Relaxed point defects in CdP2 (P43212)

Each is one defect in a periodic cell, named by the atoms that it adds and removes. Nearby atoms may have rearranged, and its site needn't be the most stable one. Unless it was free, the lattice is the bulk crystal's, which may come from another functional.

Sb in place of one P atom (Cd64P127Sb), relaxed in r2SCAN:
192
Lattice="10.6356 10.6356 0 -10.6356 10.6356 0 0 0 19.8375" pbc="T T T"
Cd 3.331 6.123 0.947
Cd 8.642 11.436 0.945
Cd 3.331 11.454 0.95
Cd 3.329 16.758 0.948
Cd -1.987 6.126 0.95
Cd -7.306 11.445 0.952
Cd -1.988 11.449 0.951
Cd -1.984 16.761 0.951
P -3.801 4.289 1.287
P 1.516 4.293 1.29
P -9.115 9.604 1.287
P -3.799 9.612 1.291
P 1.517 9.624 1.281
P 6.832 9.604 1.292
P -3.793 14.924 1.286
P 1.516 14.925 1.296
P -2.767 2.777 2.441
P 2.553 2.786 2.449
P -8.083 8.096 2.448
P -2.763 8.104 2.449
P 2.559 8.111 2.425
P -0.108 5.188 2.491
P 7.864 8.094 2.45
P -5.425 10.504 2.491
P -0.106 10.513 2.488
P 5.207 10.503 2.485
P -2.766 13.418 2.456
P 2.552 13.42 2.458
P -5.419 15.823 2.477
P -0.107 15.824 2.495
P 5.211 15.821 2.487
P -0.112 21.133 2.476
P -1.143 3.672 3.642
P -6.453 8.986 3.64
P -1.141 9.004 3.647
P 4.17 8.998 3.647
P -6.454 14.322 3.641
P -1.143 19.627 3.64
P -1.144 14.318 3.656
P 4.177 14.318 3.654
Cd 0.669 1.832 3.977
Cd -4.644 7.157 3.983
Cd 0.683 7.186 3.955
Cd 5.983 7.156 3.993
Cd -4.648 12.479 3.999
Cd 0.668 12.483 3.994
Cd 5.983 12.475 3.976
Cd 0.675 17.798 3.996
Cd -1.889 4.658 5.866
Cd 3.465 4.664 5.89
Cd -7.148 9.896 5.909
Cd 8.767 9.942 5.89
Cd -1.847 9.953 5.915
Cd 3.47 9.971 5.905
Cd -1.856 15.274 5.914
Cd 3.472 15.274 5.914
P 1.654 6.513 6.203
P -8.988 11.692 6.197
P 1.632 11.781 6.249
P 6.929 11.763 6.229
P -3.716 6.462 6.254
P -3.688 11.767 6.256
P -3.697 17.086 6.258
P 1.632 17.08 6.253
P 2.646 2.656 7.323
P 0.042 5.593 7.292
P -5.203 5.418 7.429
P -10.503 10.681 7.372
P -5.194 10.722 7.413
P 0.128 10.745 7.411
P 5.438 10.735 7.414
P 7.83 13.392 7.416
P -5.202 16.049 7.423
P 0.122 16.049 7.412
P -2.803 8.077 7.455
P 2.541 8.104 7.452
P 7.842 8.074 7.456
P -2.793 13.394 7.457
P 2.532 13.397 7.455
P 2.538 18.682 7.468
P -4.3 9.112 8.615
P 1.036 9.135 8.616
P 6.337 9.111 8.618
P -4.294 14.431 8.626
P 1.025 14.432 8.615
P 6.344 14.425 8.611
P 1.03 19.731 8.612
Sb 0.964 3.773 8.74
Cd -0.973 1.786 8.938
Cd -6.124 7.297 8.973
Cd 4.493 7.291 8.957
Cd -0.823 7.359 8.967
Cd -6.111 12.599 8.956
Cd -0.812 12.623 8.951
Cd 4.505 12.616 8.957
Cd -0.815 17.929 8.956
Cd -3.31 4.5 10.866
Cd -8.643 9.824 10.867
Cd -3.326 9.821 10.865
Cd 1.995 9.83 10.876
Cd 7.265 9.784 10.899
Cd -3.337 15.148 10.881
Cd 1.988 15.139 10.87
Cd 2.099 4.564 11.092
P -1.485 6.339 11.222
P -6.831 11.668 11.224
P -1.516 11.663 11.205
P 3.803 11.666 11.22
P -1.515 16.975 11.221
P 3.804 16.971 11.219
P 3.843 6.397 11.27
P 9.083 11.599 11.252
P -5.199 5.439 12.409
P -2.541 7.848 12.367
P 2.776 7.893 12.42
P -10.521 10.746 12.421
P -5.203 10.758 12.41
P 0.107 10.768 12.405
P 5.415 10.769 12.432
P -7.837 13.143 12.444
P -2.548 13.167 12.37
P 2.764 13.171 12.378
P 8.084 13.153 12.373
P 0.112 16.076 12.413
P -2.534 18.481 12.394
P 2.77 18.482 12.376
P 0.12 5.476 12.481
P 5.447 5.463 12.455
P 1.134 1.621 13.59
P -4.165 6.949 13.568
P 1.146 7.003 13.621
P 6.488 6.964 13.61
P -4.158 12.257 13.573
P 1.141 12.27 13.574
P 6.457 12.275 13.585
P 1.149 17.58 13.576
Cd -0.678 3.461 13.921
Cd -5.984 8.787 13.914
Cd -0.683 8.818 13.919
Cd 4.67 8.8 13.95
Cd -0.672 14.106 13.916
Cd 4.646 14.111 13.916
Cd -0.656 19.417 13.931
Cd -5.947 14.1 13.951
Cd -3.468 5.988 15.829
Cd -8.792 11.298 15.844
Cd -3.47 11.308 15.838
Cd 1.847 11.306 15.831
Cd 7.164 11.305 15.838
Cd 1.849 16.623 15.835
Cd 1.852 5.995 15.85
Cd -3.462 16.622 15.854
P -1.636 4.173 16.176
P 3.687 4.18 16.181
P -6.949 9.491 16.171
P -1.638 9.497 16.178
P 3.685 9.498 16.189
P 9.001 9.491 16.179
P -1.63 14.81 16.175
P 3.685 14.812 16.173
P -0.128 5.208 17.335
P 5.193 5.213 17.343
P -5.444 10.528 17.334
P -0.128 10.531 17.334
P 5.193 10.532 17.345
P 10.507 10.525 17.341
P -0.123 15.845 17.336
P 5.193 15.848 17.331
P -2.531 2.55 17.377
P -7.847 7.869 17.372
P -2.531 7.868 17.373
P 2.791 7.873 17.387
P -7.848 13.187 17.374
P -2.528 13.188 17.374
P 2.788 13.188 17.372
P -2.528 18.505 17.385
P -1.024 1.516 18.537
P -6.34 6.834 18.533
P -1.024 6.834 18.534
P 4.3 6.837 18.541
P -6.341 12.152 18.534
P -1.022 12.154 18.536
P 4.294 12.159 18.537
P -1.018 17.467 18.537
Cd 0.813 3.328 18.875
Cd -4.504 8.646 18.875
Cd 0.809 8.649 18.873
Cd 6.131 8.647 18.878
Cd -4.504 13.962 18.873
Cd 0.815 13.964 18.876
Cd 6.129 13.967 18.872
Cd 0.815 19.278 18.874

Sb in place of one P atom (Cd64P127Sb, charge +1, atomic moments summing to 0.5 μB), relaxed in r2SCAN:
192
Lattice="10.6356 10.6356 0 -10.6356 10.6356 0 0 0 19.8375" pbc="T T T"
Cd -1.985 6.122 0.948
Cd 3.333 6.121 0.947
Cd -7.305 11.443 0.949
Cd 8.648 11.438 0.945
Cd 3.322 11.456 0.945
Cd 3.33 16.755 0.944
Cd -1.987 11.447 0.951
Cd -1.983 16.756 0.951
P -3.797 4.286 1.288
P 1.521 4.289 1.289
P -9.115 9.601 1.285
P -3.798 9.607 1.291
P 1.517 9.62 1.283
P 6.834 9.605 1.297
P -3.792 14.921 1.288
P 1.519 14.923 1.297
P -2.765 2.775 2.445
P -8.08 8.094 2.446
P -2.76 8.099 2.45
P 2.563 8.11 2.425
P 2.554 2.782 2.45
P -0.104 5.184 2.487
P 7.865 8.089 2.451
P -5.419 10.502 2.493
P -0.106 10.51 2.486
P 5.206 10.5 2.484
P -2.764 13.416 2.457
P 2.549 13.418 2.461
P -5.42 15.819 2.478
P -0.105 15.82 2.493
P 5.21 15.815 2.483
P -0.111 21.127 2.475
P -1.135 3.667 3.641
P -6.453 8.985 3.641
P -1.139 9 3.646
P -6.453 14.315 3.64
P -1.141 19.619 3.64
P 4.174 8.996 3.651
P -1.141 14.315 3.656
P 4.18 14.311 3.651
Cd 0.683 7.183 3.948
Cd 0.673 1.825 3.975
Cd -4.642 7.148 3.976
Cd 5.985 7.148 3.992
Cd -4.643 12.478 4
Cd 0.667 12.478 3.994
Cd 5.982 12.475 3.978
Cd 0.679 17.792 3.993
Cd -1.899 4.657 5.853
Cd 3.474 4.659 5.888
Cd -7.143 9.896 5.91
Cd 8.768 9.929 5.886
Cd -1.839 9.961 5.908
Cd 3.466 9.966 5.903
Cd -1.855 15.271 5.911
Cd 3.478 15.274 5.911
P 1.648 6.503 6.198
P -8.983 11.696 6.201
P 6.929 11.746 6.23
P 1.634 11.778 6.25
P -3.713 6.465 6.26
P -3.683 11.764 6.257
P -3.695 17.084 6.259
P 1.633 17.078 6.252
P 2.652 2.658 7.33
P 0.039 5.592 7.303
P -5.197 5.415 7.429
P -2.799 8.084 7.448
P -10.498 10.671 7.368
P -5.186 10.717 7.415
P 0.128 10.747 7.414
P 5.436 10.726 7.419
P 7.823 13.389 7.406
P -5.198 16.044 7.422
P 0.126 16.045 7.411
P 2.532 8.093 7.451
P 7.844 8.068 7.457
P -2.789 13.391 7.457
P 2.535 13.394 7.451
P 2.539 18.679 7.468
P -4.295 9.109 8.622
P 1.037 9.137 8.616
P 6.337 9.103 8.62
P -4.289 14.427 8.625
P 1.03 14.429 8.613
P 6.345 14.418 8.613
P 1.033 19.726 8.613
Sb 0.944 3.759 8.734
Cd -1.002 1.747 8.926
Cd -6.122 7.295 8.977
Cd 4.493 7.286 8.951
Cd -0.827 7.376 8.982
Cd -6.101 12.595 8.959
Cd -0.811 12.624 8.954
Cd 4.502 12.613 8.958
Cd -0.813 17.924 8.957
Cd -3.316 4.499 10.869
Cd -8.642 9.814 10.868
Cd -3.323 9.823 10.87
Cd 1.992 9.832 10.878
Cd 7.265 9.777 10.899
Cd -3.333 15.142 10.878
Cd 1.986 15.136 10.872
Cd 2.079 4.551 11.115
P -1.496 6.339 11.226
P -6.833 11.661 11.223
P -1.515 11.664 11.206
P 3.802 11.664 11.222
P -1.518 16.974 11.22
P 3.803 16.969 11.22
P 3.833 6.39 11.259
P 9.086 11.595 11.256
P -5.2 5.438 12.411
P 5.441 5.454 12.446
P -2.543 7.849 12.375
P 2.769 7.885 12.411
P -10.519 10.741 12.422
P -5.206 10.756 12.413
P 0.106 10.767 12.405
P 5.412 10.764 12.431
P -7.841 13.133 12.448
P 8.081 13.147 12.374
P -2.55 13.166 12.371
P 2.763 13.17 12.38
P 0.108 16.075 12.411
P -2.535 18.476 12.401
P 2.77 18.478 12.378
P 0.103 5.475 12.486
P 1.13 1.615 13.597
P -4.168 6.948 13.569
P 1.141 6.999 13.618
P 6.478 6.959 13.602
P -4.16 12.256 13.574
P 1.14 12.268 13.575
P 6.455 12.268 13.586
P 1.147 17.577 13.575
Cd -0.685 3.453 13.928
Cd -5.987 8.782 13.92
Cd -0.682 8.823 13.924
Cd -0.672 14.104 13.916
Cd 4.644 14.11 13.918
Cd -0.651 19.413 13.94
Cd 4.659 8.797 13.95
Cd -5.948 14.098 13.955
Cd -3.473 5.99 15.834
Cd -8.794 11.29 15.85
Cd -3.471 11.307 15.84
Cd 1.844 11.302 15.831
Cd 7.161 11.304 15.84
Cd 1.852 16.622 15.833
Cd 1.85 5.997 15.852
Cd -3.465 16.62 15.856
P -1.638 4.173 16.178
P 3.681 4.181 16.184
P -6.949 9.49 16.173
P -1.641 9.498 16.18
P 3.682 9.496 16.19
P 8.999 9.492 16.179
P -1.628 14.809 16.174
P 3.683 14.811 16.174
P -0.129 5.206 17.337
P 5.192 5.21 17.343
P -5.445 10.527 17.335
P -0.129 10.529 17.337
P 5.19 10.531 17.344
P 10.505 10.523 17.344
P -0.123 15.845 17.334
P 5.191 15.846 17.333
P -2.531 2.55 17.379
P -7.847 7.867 17.371
P -2.531 7.868 17.373
P 2.79 7.872 17.389
P -7.847 13.183 17.371
P -2.527 13.188 17.376
P 2.788 13.184 17.368
P -2.528 18.506 17.384
P -1.024 1.515 18.538
P -6.342 6.833 18.533
P -1.024 6.833 18.532
P 4.299 6.835 18.541
P -6.339 12.151 18.533
P -1.022 12.153 18.537
P 4.295 12.158 18.535
P -1.02 17.466 18.536
Cd 0.814 3.322 18.876
Cd -4.505 8.645 18.873
Cd 0.808 8.648 18.875
Cd 6.131 8.649 18.876
Cd -4.503 13.96 18.876
Cd 0.818 13.96 18.877
Cd 6.128 13.966 18.872
Cd 0.816 19.276 18.872

Ge in place of one P atom (Cd64GeP127, charge -1), relaxed in r2SCAN:
192
Lattice="10.6356 10.6356 0 -10.6356 10.6356 0 0 0 19.8375" pbc="T T T"
Cd -1.98 6.124 0.959
Cd 3.331 6.123 0.953
Cd -1.988 11.45 0.956
Cd 8.648 11.442 0.954
Cd -7.306 11.451 0.96
Cd 3.333 11.453 0.954
Cd -1.985 16.765 0.955
Cd 3.332 16.762 0.954
P -3.798 4.289 1.29
P 1.517 4.291 1.295
P -9.115 9.606 1.291
P -3.799 9.612 1.294
P 1.519 9.622 1.284
P 6.835 9.606 1.294
P -3.793 14.925 1.288
P 1.517 14.927 1.296
P 2.554 8.109 2.433
P -2.764 2.781 2.451
P 2.552 2.786 2.459
P -0.106 5.186 2.5
P -8.082 8.097 2.452
P -2.763 8.103 2.451
P 7.866 8.097 2.456
P -5.424 10.506 2.496
P -0.106 10.512 2.49
P 5.21 10.506 2.489
P -2.767 13.419 2.459
P 2.552 13.422 2.459
P -5.42 15.822 2.482
P -0.105 15.827 2.497
P 5.214 15.822 2.49
P -0.108 21.139 2.486
P -6.453 8.99 3.647
P -1.14 9.003 3.649
P 4.17 9.001 3.647
P -1.145 3.679 3.659
P -6.458 14.327 3.651
P -1.143 14.32 3.657
P 4.177 14.32 3.656
P -1.145 19.636 3.65
Cd 0.672 1.837 4.013
Cd -4.642 7.159 3.996
Cd 0.685 7.179 3.989
Cd 5.981 7.156 4.001
Cd -4.656 12.485 4.009
Cd 0.669 12.481 4
Cd 5.989 12.477 3.993
Cd 0.673 17.805 4.004
Cd 3.442 4.635 5.922
Cd -1.832 4.653 5.928
Cd -7.168 9.928 5.912
Cd -1.849 9.945 5.924
Cd 3.47 9.958 5.916
Cd 8.793 9.963 5.918
Cd -1.856 15.274 5.92
Cd 3.479 15.278 5.922
P 1.639 6.489 6.221
P -8.982 11.719 6.226
P 6.938 11.767 6.241
P -3.7 6.452 6.251
P -3.687 11.763 6.258
P 1.632 11.774 6.254
P -3.693 17.086 6.259
P 1.634 17.082 6.256
P 2.569 2.714 7.383
P -5.195 5.42 7.427
P 0.105 5.486 7.369
P 2.536 8.091 7.447
P -10.512 10.725 7.403
P -5.195 10.724 7.415
P 0.127 10.738 7.417
P 5.441 10.732 7.414
P 7.846 13.377 7.448
P -5.198 16.045 7.418
P 0.123 16.051 7.415
P -2.798 8.068 7.459
P 7.842 8.078 7.454
P -2.795 13.394 7.458
P 2.532 13.394 7.456
P 2.533 18.694 7.465
P -4.295 9.112 8.614
P 1.032 9.121 8.616
P 6.333 9.107 8.619
P -4.3 14.427 8.625
P 1.025 14.431 8.616
P 6.35 14.425 8.611
P 1.022 19.747 8.607
Ge 1.002 3.788 8.697
Cd -0.803 7.291 8.937
Cd -6.17 12.621 8.921
Cd -0.816 12.62 8.949
Cd -0.806 1.983 8.981
Cd -6.125 7.302 8.963
Cd 4.487 7.283 8.961
Cd 4.515 12.617 8.956
Cd -0.812 17.942 8.955
Cd -3.292 4.501 10.858
Cd 2.043 4.541 10.878
Cd -8.644 9.845 10.856
Cd -3.327 9.814 10.867
Cd 1.996 9.817 10.873
Cd 7.287 9.808 10.881
Cd -3.341 15.148 10.875
Cd 1.992 15.143 10.869
P -1.485 6.345 11.222
P 9.099 11.624 11.226
P -6.828 11.68 11.219
P -1.515 11.662 11.209
P 3.802 11.665 11.219
P -1.514 16.977 11.218
P 3.807 16.977 11.217
P 3.826 6.372 11.26
P 0.111 0.12 12.415
P -5.194 5.443 12.405
P 0.139 5.462 12.439
P 5.442 5.463 12.446
P -2.541 7.846 12.374
P 2.777 7.873 12.411
P -5.204 10.764 12.407
P 0.11 10.767 12.407
P 5.42 10.768 12.426
P -7.857 13.172 12.403
P -2.55 13.168 12.371
P 2.767 13.172 12.378
P 8.089 13.153 12.373
P 0.113 16.081 12.413
P -2.536 18.486 12.384
P 2.767 18.488 12.369
P 1.142 1.632 13.579
P -4.17 6.952 13.573
P 1.142 6.982 13.604
P 6.486 6.966 13.601
P -4.167 12.264 13.574
P 1.142 12.273 13.574
P 6.458 12.277 13.581
P 1.149 17.588 13.575
Cd -0.664 3.479 13.901
Cd -5.985 8.794 13.906
Cd -0.674 8.804 13.916
Cd 4.663 8.797 13.933
Cd -5.978 14.103 13.921
Cd -0.674 14.108 13.911
Cd 4.652 14.116 13.91
Cd -0.657 19.432 13.917
Cd -3.463 5.987 15.826
Cd 1.855 5.994 15.837
Cd -8.79 11.306 15.827
Cd -3.47 11.308 15.83
Cd 1.85 11.305 15.829
Cd 7.167 11.309 15.832
Cd -3.463 16.625 15.844
Cd 1.85 16.626 15.83
P -1.627 4.174 16.171
P 3.69 4.178 16.179
P -6.948 9.494 16.17
P -1.634 9.497 16.177
P 3.689 9.497 16.185
P 9.005 9.494 16.176
P -1.63 14.811 16.174
P 3.688 14.814 16.172
P -0.124 5.211 17.335
P 5.195 5.214 17.341
P -5.443 10.529 17.334
P -0.126 10.532 17.335
P 5.195 10.533 17.343
P 10.511 10.529 17.338
P -0.123 15.847 17.334
P 5.195 15.849 17.333
P -2.527 2.554 17.375
P -7.845 7.871 17.372
P -2.53 7.87 17.374
P 2.791 7.873 17.383
P -7.848 13.188 17.373
P -2.529 13.189 17.374
P 2.789 13.19 17.371
P -2.526 18.508 17.381
P -1.023 1.517 18.538
P -6.34 6.835 18.535
P -1.024 6.834 18.535
P 4.298 6.837 18.541
P -6.343 12.151 18.536
P -1.023 12.155 18.537
P 4.295 12.159 18.537
P -1.019 17.47 18.537
Cd 0.815 3.331 18.879
Cd -4.503 8.65 18.876
Cd 0.811 8.649 18.875
Cd 6.132 8.648 18.88
Cd -4.505 13.964 18.875
Cd 0.815 13.966 18.876
Cd 6.134 13.968 18.874
Cd 0.817 19.283 18.875

Ge in place of one P atom (Cd64GeP127, charge +1), relaxed in r2SCAN:
192
Lattice="10.6356 10.6356 0 -10.6356 10.6356 0 0 0 19.8375" pbc="T T T"
Cd -1.983 6.123 0.957
Cd 3.334 6.123 0.953
Cd -7.301 11.439 0.957
Cd -1.986 11.445 0.955
Cd 3.328 11.454 0.955
Cd 8.661 11.452 0.972
Cd -1.979 16.76 0.956
Cd 3.332 16.756 0.955
P -3.788 4.281 1.311
P 1.524 4.289 1.299
P -9.114 9.6 1.301
P -3.797 9.607 1.297
P 1.521 9.618 1.292
P 6.844 9.617 1.306
P -3.786 14.923 1.287
P 1.52 14.924 1.302
P 2.565 8.111 2.443
P -2.748 2.789 2.487
P 2.563 2.783 2.457
P -0.094 5.194 2.497
P -8.077 8.092 2.461
P -2.756 8.102 2.456
P 7.874 8.1 2.461
P -5.42 10.499 2.501
P -0.101 10.513 2.492
P 5.215 10.507 2.497
P -2.76 13.417 2.457
P 2.555 13.42 2.466
P -5.41 15.826 2.477
P -0.103 15.824 2.5
P 5.217 15.818 2.497
P -0.097 21.134 2.505
P -6.44 14.321 3.638
P -1.109 3.688 3.677
P -6.447 8.982 3.656
P -1.137 9.007 3.653
P 4.183 8.998 3.658
P -1.139 14.316 3.658
P 4.183 14.314 3.662
P -1.136 19.623 3.664
Cd 0.698 1.835 4.006
Cd -4.626 7.148 3.99
Cd 0.678 7.188 3.967
Cd 5.993 7.153 3.995
Cd -4.639 12.478 3.995
Cd 0.671 12.483 3.998
Cd 5.992 12.479 4.001
Cd 0.681 17.791 4.003
Cd -1.847 4.673 5.92
Cd 3.498 4.666 5.875
Cd -7.146 9.918 5.915
Cd 8.796 9.938 5.918
Cd -1.839 9.975 5.906
Cd 3.469 9.973 5.905
Cd -1.847 15.274 5.914
Cd 3.478 15.278 5.917
P 1.657 6.48 6.203
P -3.673 6.477 6.282
P -8.959 11.738 6.252
P -3.685 11.771 6.255
P 1.64 11.788 6.254
P 6.953 11.755 6.265
P -3.682 17.092 6.257
P 1.639 17.084 6.263
P 2.614 2.748 7.365
P -5.17 5.41 7.422
P 2.525 8.092 7.438
P -10.489 10.704 7.414
P -5.191 10.731 7.415
P 5.439 10.733 7.429
P 0.13 10.757 7.41
P 7.852 13.394 7.445
P -5.184 16.049 7.414
P 0.127 16.05 7.417
P 0.161 5.554 7.469
P -2.784 8.108 7.467
P 7.845 8.075 7.467
P -2.786 13.393 7.456
P 2.537 13.404 7.461
P 2.54 18.695 7.47
Ge 0.886 3.693 8.575
P -4.298 9.122 8.627
P 1.036 9.145 8.607
P 6.33 9.102 8.626
P -4.286 14.43 8.618
P 1.026 14.432 8.62
P 6.354 14.417 8.631
P 1.033 19.728 8.627
Cd 4.49 7.284 8.934
Cd -6.127 12.622 8.946
Cd -0.943 1.801 9
Cd -6.116 7.294 8.975
Cd -0.832 7.401 9.01
Cd -0.812 12.626 8.96
Cd 4.498 12.615 8.966
Cd -0.815 17.923 8.962
Cd -3.339 4.492 10.893
Cd -8.65 9.801 10.88
Cd -3.339 9.831 10.879
Cd 1.985 9.833 10.874
Cd 7.259 9.774 10.905
Cd -3.332 15.13 10.874
Cd 1.981 15.133 10.876
Cd 1.923 4.464 11.04
P -1.545 6.346 11.225
P 3.772 6.327 11.194
P -6.843 11.649 11.204
P -1.524 11.66 11.212
P 3.795 11.66 11.224
P -1.526 16.967 11.218
P 3.796 16.966 11.22
P 9.08 11.592 11.277
P -5.218 5.435 12.424
P 5.401 5.424 12.4
P 2.744 7.837 12.357
P -2.571 7.857 12.385
P -10.534 10.717 12.435
P -5.228 10.753 12.415
P 0.1 10.761 12.409
P 5.399 10.752 12.435
P -7.879 13.117 12.41
P 8.066 13.141 12.39
P -2.562 13.161 12.38
P 2.754 13.163 12.384
P 0.099 16.066 12.412
P -2.564 18.459 12.399
P 2.761 18.47 12.383
P 0.037 5.456 12.469
P 1.12 1.597 13.595
P -4.187 6.946 13.582
P 6.433 6.926 13.575
P 1.126 6.955 13.586
P -4.186 12.26 13.575
P 1.131 12.263 13.58
P 6.44 12.257 13.596
P 1.137 17.567 13.578
Cd -0.7 3.43 13.947
Cd -6.001 8.78 13.926
Cd -0.687 8.807 13.921
Cd 4.624 8.769 13.927
Cd -5.983 14.099 13.936
Cd -0.679 14.099 13.921
Cd 4.63 14.102 13.927
Cd -0.677 19.389 13.947
Cd -3.48 5.988 15.843
Cd 1.836 5.99 15.848
Cd -3.476 11.305 15.839
Cd 1.84 11.306 15.839
Cd -3.477 16.616 15.842
Cd 1.846 16.62 15.841
Cd -8.795 11.293 15.862
Cd 7.156 11.301 15.851
P -1.646 4.172 16.189
P 3.671 4.176 16.179
P -6.955 9.49 16.181
P -1.64 9.493 16.18
P 3.675 9.489 16.181
P 8.995 9.492 16.186
P -1.635 14.81 16.175
P 3.681 14.809 16.183
P -0.132 5.205 17.344
P 5.185 5.205 17.338
P -5.446 10.525 17.34
P -0.132 10.528 17.34
P 5.182 10.522 17.343
P -0.129 15.844 17.337
P 5.188 15.842 17.346
P -2.537 2.547 17.39
P -7.852 7.866 17.38
P -2.533 7.867 17.378
P 2.782 7.867 17.384
P 10.5 10.524 17.353
P -7.851 13.183 17.381
P -2.534 13.186 17.372
P 2.783 13.185 17.379
P -2.538 18.501 17.381
P -1.028 1.516 18.549
P -6.344 6.833 18.542
P -1.027 6.833 18.539
P 4.291 6.83 18.538
P -6.342 12.149 18.539
P -1.029 12.153 18.537
P 4.291 12.151 18.538
P -1.029 17.466 18.537
Cd 0.812 3.325 18.883
Cd -4.507 8.644 18.88
Cd 0.806 8.649 18.88
Cd 6.129 8.647 18.882
Cd -4.504 13.96 18.876
Cd 0.81 13.964 18.881
Cd 6.126 13.962 18.888
Cd 0.809 19.274 18.882

Ge in place of one P atom (Cd64GeP127, atomic moments summing to 0.5 μB), relaxed in r2SCAN:
192
Lattice="10.6356 10.6356 0 -10.6356 10.6356 0 0 0 19.8375" pbc="T T T"
Cd -1.984 6.123 0.956
Cd 3.332 6.122 0.951
Cd -7.305 11.443 0.956
Cd -1.987 11.447 0.953
Cd 8.653 11.445 0.963
Cd 3.332 11.452 0.954
Cd -1.982 16.762 0.955
Cd 3.332 16.758 0.954
P -3.794 4.283 1.299
P 1.519 4.29 1.295
P -9.116 9.602 1.296
P -3.799 9.609 1.294
P 1.52 9.62 1.285
P 6.839 9.609 1.298
P -3.789 14.924 1.286
P 1.519 14.924 1.298
P 2.561 8.11 2.433
P -2.756 2.784 2.468
P 2.558 2.784 2.454
P -0.101 5.19 2.497
P -8.08 8.094 2.455
P -2.761 8.102 2.451
P 7.87 8.098 2.458
P -5.423 10.503 2.496
P -0.104 10.512 2.488
P 5.213 10.506 2.493
P -2.764 13.417 2.456
P 2.554 13.419 2.461
P -5.415 15.823 2.478
P -0.104 15.823 2.497
P 5.215 15.819 2.492
P -0.103 21.137 2.496
P -1.139 9.004 3.648
P -6.449 14.323 3.642
P -1.129 3.684 3.667
P -6.451 8.987 3.65
P 4.176 8.998 3.651
P -1.141 14.317 3.656
P 4.18 14.315 3.658
P -1.14 19.629 3.657
Cd 0.683 1.839 4.003
Cd -4.636 7.154 3.989
Cd 0.684 7.185 3.971
Cd 5.986 7.154 3.996
Cd -4.647 12.48 3.999
Cd 0.67 12.481 3.996
Cd 5.992 12.476 3.996
Cd 0.677 17.796 4
Cd -1.839 4.67 5.919
Cd 3.471 4.652 5.893
Cd -7.153 9.923 5.912
Cd 8.797 9.949 5.917
Cd -1.843 9.959 5.912
Cd 3.47 9.965 5.908
Cd -1.852 15.274 5.914
Cd 3.476 15.276 5.917
P 1.649 6.485 6.206
P -8.967 11.736 6.234
P -3.691 6.463 6.262
P -3.685 11.767 6.255
P 1.636 11.78 6.251
P 6.951 11.763 6.255
P -3.687 17.089 6.258
P 1.636 17.083 6.257
P 2.6 2.728 7.373
P -5.186 5.413 7.423
P 0.125 5.519 7.403
P 2.532 8.089 7.44
P -10.493 10.718 7.406
P -5.19 10.726 7.414
P 0.13 10.745 7.411
P 5.443 10.733 7.42
P 7.852 13.394 7.443
P -5.191 16.045 7.414
P 0.126 16.05 7.414
P -2.791 8.085 7.457
P 7.845 8.076 7.46
P -2.788 13.392 7.454
P 2.534 13.398 7.457
P 2.537 18.695 7.465
Ge 0.955 3.75 8.641
P -4.295 9.113 8.617
P 1.033 9.129 8.609
P 6.331 9.103 8.621
P -4.292 14.426 8.619
P 1.024 14.43 8.617
P 6.351 14.421 8.62
P 1.029 19.736 8.617
Cd 4.488 7.282 8.945
Cd -6.142 12.614 8.935
Cd -0.891 1.872 8.986
Cd -6.12 7.296 8.967
Cd -0.817 7.34 8.968
Cd -0.814 12.62 8.953
Cd 4.504 12.615 8.959
Cd -0.813 17.93 8.957
Cd -3.323 4.497 10.876
Cd -8.646 9.817 10.869
Cd -3.334 9.822 10.869
Cd 1.987 9.822 10.871
Cd 7.272 9.789 10.891
Cd -3.336 15.135 10.872
Cd 1.984 15.136 10.872
Cd 1.947 4.474 10.981
P -1.519 6.343 11.221
P 3.783 6.331 11.215
P -6.837 11.661 11.212
P -1.521 11.659 11.209
P 3.796 11.659 11.219
P -1.523 16.971 11.217
P 3.799 16.969 11.218
P 9.091 11.608 11.254
P -5.211 5.437 12.415
P 5.413 5.433 12.412
P -2.56 7.85 12.376
P 2.756 7.845 12.375
P -10.529 10.734 12.427
P -5.216 10.755 12.41
P 0.102 10.761 12.408
P 5.408 10.756 12.427
P -7.867 13.137 12.415
P 8.074 13.147 12.381
P -2.556 13.162 12.375
P 2.759 13.165 12.378
P 0.103 16.071 12.412
P -2.557 18.468 12.391
P 2.762 18.476 12.377
P 0.074 5.456 12.464
P 1.128 1.61 13.593
P -4.18 6.947 13.576
P 6.448 6.937 13.579
P 1.131 6.967 13.594
P -4.175 12.257 13.574
P 1.136 12.264 13.575
P 6.447 12.262 13.586
P 1.14 17.574 13.576
Cd -0.688 3.447 13.93
Cd -5.995 8.785 13.917
Cd -0.684 8.802 13.917
Cd 4.636 8.778 13.923
Cd -5.978 14.095 13.931
Cd -0.677 14.101 13.916
Cd 4.638 14.105 13.919
Cd -0.672 19.404 13.932
Cd -3.473 5.987 15.834
Cd 1.842 5.988 15.841
Cd -8.795 11.295 15.85
Cd -3.474 11.304 15.835
Cd 1.843 11.304 15.834
Cd 7.159 11.302 15.841
Cd -3.475 16.619 15.839
Cd 1.846 16.621 15.837
P -1.64 4.171 16.182
P 3.679 4.174 16.177
P -6.953 9.49 16.175
P -1.639 9.494 16.177
P 3.679 9.49 16.178
P 8.997 9.49 16.18
P -1.635 14.81 16.173
P 3.682 14.809 16.176
P -0.131 5.206 17.339
P 5.187 5.208 17.338
P -5.447 10.526 17.335
P -0.131 10.529 17.335
P 5.186 10.524 17.339
P 10.502 10.523 17.346
P -0.128 15.843 17.335
P 5.19 15.844 17.337
P -2.536 2.547 17.382
P -7.851 7.867 17.376
P -2.533 7.867 17.374
P 2.783 7.867 17.379
P -7.851 13.184 17.377
P -2.534 13.186 17.371
P 2.784 13.185 17.374
P -2.536 18.501 17.378
P -1.028 1.514 18.542
P -6.343 6.833 18.537
P -1.027 6.832 18.536
P 4.291 6.832 18.537
P -6.343 12.149 18.536
P -1.028 12.153 18.534
P 4.291 12.152 18.535
P -1.026 17.466 18.535
Cd 0.811 3.326 18.88
Cd -4.506 8.646 18.877
Cd 0.807 8.648 18.876
Cd 6.128 8.645 18.881
Cd -4.506 13.961 18.874
Cd 0.811 13.964 18.879
Cd 6.127 13.963 18.88
Cd 0.811 19.276 18.879
